Relaxed crystal structures

Ca3Ni7B2 (P63/mmc), relaxed in r2SCAN:
{"group": "P6_3/mmc", "cell": {"a": 5.09, "c": 14.126}, "sites": [["Ca", "2c", "1/3", "2/3", 0.25], ["Ca", "4f", "1/3", "2/3", 0.0332], ["Ni", "2a", 0, 0, 0], ["Ni", "12k", 0.1644, 0.3288, 0.653], ["B", "2b", 0, 0, 0.25], ["B", "2d", "1/3", "2/3", 0.75]]}

Fe2NiB (I-4), relaxed in r2SCAN:
{"group": "I-4", "cell": {"a": 8.542, "c": 4.234}, "sites": [["Fe", "8g", 0.0393, 0.1345, 0.2333], ["Fe", "8g", 0.0796, 0.6157, -0.0033], ["Ni", "8g", 0.1687, 0.7198, 0.4965], ["B", "8g", 0.0524, 0.2065, 0.7363]]}
